Relaxed surfaces of HfTa4Mo5 (R-3m)

Miller indices refer to the conventional cell with roughly a = 4.6 Å, c = 28.0 Å. A slab's termination, or an adsorbate's site, needn't be the most stable one. Unless it was free, the lattice is the bulk crystal's, which may come from another functional.

A (21-37) slab (8 Hf, 40 Mo and 32 Ta atoms), relaxed in r2SCAN with the first 30 atoms held:
80
Lattice="11.6657 0 0 -5.4033 10.3389 0 0 0 26.0511" pbc="T T F"
Mo -1.377 2.853 11.017
Hf 9.876 0.074 11.143
Mo 4.061 7.634 11.269
Ta 3.595 4.888 11.419
Mo 3.181 2.111 11.546
Ta -2.705 9.714 11.703
Mo -3.149 6.955 11.843
Ta 8.073 4.195 11.984
Mo 7.59 1.459 12.141
Ta 1.772 9.021 12.268
Mo 1.306 6.275 12.418
Hf 0.895 3.496 12.544
Mo 0.483 0.717 12.67
Ta 6.279 8.31 12.82
Mo 5.865 5.532 12.947
Ta 5.382 2.796 13.104
Mo 4.938 0.037 13.244
Ta -0.909 7.617 13.385
Mo -1.392 4.881 13.542
Ta 9.86 2.103 13.669
Mo 3.99 9.696 13.819
Hf 3.578 6.917 13.945
Mo 3.167 4.138 14.071
Ta 2.701 1.392 14.221
Mo -3.117 8.954 14.348
Ta 8.066 6.218 14.505
Mo 7.622 3.459 14.645
Ta 7.178 0.699 14.786
Mo 1.292 8.302 14.943
Ta 0.878 5.525 15.07
Mo 6.662 7.026 7.848
Ta -4.61 9.717 7.802
Ta 6.202 4.221 8.028
Mo 5.76 1.499 8.121
Ta -0.084 9.063 8.293
Hf -0.886 3.454 8.371
Mo -0.581 6.327 8.35
Mo 10.312 0.706 8.518
Ta 4.521 8.32 8.697
Mo 4.088 5.534 8.756
Ta 3.583 2.839 8.965
Mo 3.144 0.103 9.062
Ta -2.722 7.704 9.217
Mo 8.505 4.956 9.294
Ta 8.089 2.185 9.478
Mo 2.207 9.784 9.542
Hf 1.806 6.987 9.682
Mo 1.392 4.231 9.815
Ta 0.899 1.489 10.016
Mo 6.739 9.035 10.194
Ta 6.287 6.285 10.332
Mo 5.83 3.532 10.463
Ta 5.392 0.784 10.603
Mo -0.482 8.37 10.727
Ta -0.9 5.587 10.833
Hf 11.661 0.004 15.33
Mo 0.425 2.78 15.253
Mo 5.85 7.561 15.483
Ta 5.388 4.817 15.62
Mo 4.972 2.033 15.747
Ta -0.912 9.633 15.837
Mo -1.381 6.882 16.134
Ta -1.834 4.133 16.162
Mo 9.375 1.387 16.378
Ta 3.599 8.951 16.444
Mo 3.078 6.196 16.675
Hf 2.697 3.421 16.817
Mo 2.28 0.597 16.943
Ta -3.622 8.258 16.966
Ta 7.188 2.772 17.242
Mo 7.66 5.487 17.162
Mo 1.348 10.322 17.411
Ta 0.91 7.638 17.471
Ta -0.001 2.09 17.638
Mo 0.359 4.932 17.56
Mo 5.847 9.673 17.876
Mo 5.13 4.031 18.107
Hf 5.425 6.915 18.082
Ta 4.628 1.284 18.189
Mo -1.272 8.961 18.265

A (10-17) slab (8 Hf, 40 Mo and 32 Ta atoms), relaxed in r2SCAN:
80
Lattice="4.5687 0 0 0 26.2767 0 0 0 26.2606" pbc="T T F"
Mo 0 10.117 7.833
Ta 2.284 11.692 7.95
Ta 0 24.839 8.084
Mo 2.284 0.058 8.204
Mo 0 13.156 8.186
Ta 0 1.602 8.499
Ta 2.284 14.75 8.492
Mo 0 16.251 8.644
Mo 2.284 3.157 8.659
Hf 0 4.788 8.789
Hf 2.284 17.926 8.827
Mo 2.284 6.402 9.132
Mo 0 19.547 9.167
Ta 0 7.946 9.52
Mo 2.284 9.6 9.618
Ta 2.284 21.082 9.557
Mo 0 22.708 9.728
Ta 2.284 24.263 10.019
Ta 0 11.175 10.124
Mo 2.284 12.759 10.359
Mo 0 25.894 10.368
Ta 2.284 1.196 10.631
Ta 0 14.351 10.648
Mo 0 2.786 10.884
Mo 2.284 15.922 10.895
Ta 2.284 4.403 11.105
Ta 0 17.536 11.122
Mo 0 5.95 11.39
Mo 2.284 19.089 11.42
Hf 2.284 7.59 11.692
Hf 0 20.717 11.71
Mo 0 9.189 11.979
Mo 2.284 22.326 11.974
Ta 2.284 10.769 12.338
Ta 0 23.899 12.296
Mo 0 12.396 12.603
Mo 2.284 25.523 12.571
Ta 0 0.807 12.888
Ta 2.284 13.953 12.903
Mo 2.284 2.397 13.127
Mo 0 15.539 13.133
Ta 0 3.983 13.358
Ta 2.284 17.129 13.373
Mo 2.284 5.54 13.657
Mo 0 18.69 13.69
Ta 0 7.167 13.923
Ta 2.284 20.313 13.964
Mo 2.284 8.747 14.281
Mo 0 21.887 14.286
Hf 0 10.346 14.569
Hf 2.284 23.496 14.551
Mo 0 25.124 14.84
Mo 2.284 11.987 14.871
Ta 2.284 0.401 15.138
Ta 0 13.533 15.156
Mo 0 2.014 15.365
Mo 2.284 15.15 15.377
Ta 2.284 3.585 15.612
Ta 0 16.74 15.629
Mo 0 5.177 15.901
Mo 2.284 18.318 15.893
Ta 2.284 6.761 16.137
Ta 0 19.949 16.241
Mo 2.284 21.505 16.533
Mo 0 8.336 16.642
Ta 2.284 9.99 16.74
Ta 0 23.131 16.703
Mo 0 11.534 17.129
Mo 2.284 24.666 17.093
Hf 0 0.01 17.434
Hf 2.284 13.148 17.471
Mo 2.284 1.685 17.617
Mo 0 14.779 17.602
Ta 0 3.186 17.768
Ta 2.284 16.334 17.762
Mo 2.284 4.78 18.074
Mo 0 17.878 18.056
Ta 2.284 19.374 18.176
Ta 0 6.244 18.311
Mo 2.284 7.819 18.428

A (21-31) slab (7 Hf, 35 Mo and 28 Ta atoms), relaxed in r2SCAN with the first 26 atoms held:
70
Lattice="9.713 0 0 -3.2234 11.6498 0 0 0 25.3061" pbc="T T F"
Hf -2.149 8.364 10.785
Mo 4.818 7.604 10.937
Ta 2.166 6.87 11.084
Mo -0.495 6.134 11.231
Ta 6.469 5.373 11.383
Mo 3.782 4.63 11.532
Ta 1.095 3.886 11.681
Mo 8.059 3.126 11.833
Ta 5.398 2.389 11.98
Mo 2.746 1.656 12.127
Hf 0 0.896 12.279
Mo 6.967 0.136 12.431
Ta 1.092 11.052 12.577
Mo -1.569 10.316 12.724
Ta 5.395 9.555 12.877
Mo 2.708 8.812 13.025
Ta 0.02 8.068 13.174
Mo 6.984 7.307 13.326
Ta 4.323 6.571 13.473
Mo 1.672 5.838 13.62
Hf -1.074 5.078 13.772
Mo 5.892 4.318 13.924
Ta 3.241 3.584 14.071
Mo 0.58 2.848 14.218
Ta 7.544 2.087 14.37
Mo 4.857 1.344 14.519
Mo 2.827 0.65 7.825
Ta 5.388 1.305 7.804
Hf 6.488 11.597 7.878
Mo 3.709 10.804 8.073
Ta 1.067 10.115 8.205
Mo -1.58 9.373 8.255
Ta 5.402 8.655 8.527
Mo 2.682 7.882 8.609
Ta -0.001 7.179 8.811
Mo 6.957 6.414 8.866
Mo 1.657 4.969 9.138
Ta 4.286 5.708 9.073
Hf -1.103 4.174 9.211
Mo 5.872 3.447 9.445
Ta 3.27 2.713 9.602
Mo 0.627 2.009 9.692
Ta 7.589 1.216 9.891
Mo 4.866 0.429 10.092
Ta -1.053 11.362 10.189
Mo 5.935 10.603 10.33
Ta 3.25 9.851 10.508
Mo 0.581 9.11 10.639
Ta 2.151 0.627 14.668
Mo 5.898 11.501 14.832
Ta 3.222 10.737 14.945
Mo 0.569 10.026 15.098
Hf -2.155 9.27 15.185
Mo 4.823 8.465 15.526
Ta 2.143 7.733 15.554
Ta 6.485 6.245 15.815
Mo -0.519 7.018 15.797
Mo 3.81 5.523 16.007
Ta 1.146 4.747 16.054
Mo 8.033 4.036 16.315
Ta 5.403 3.285 16.372
Mo 2.773 2.568 16.568
Hf 0.006 1.852 16.79
Mo 6.96 1.046 16.864
Ta 4.33 0.339 16.951
Ta 5.419 10.537 17.194
Mo -1.549 11.211 17.163
Mo 2.688 9.81 17.325
Ta -0.019 9.116 17.439
Mo 7.017 8.368 17.548
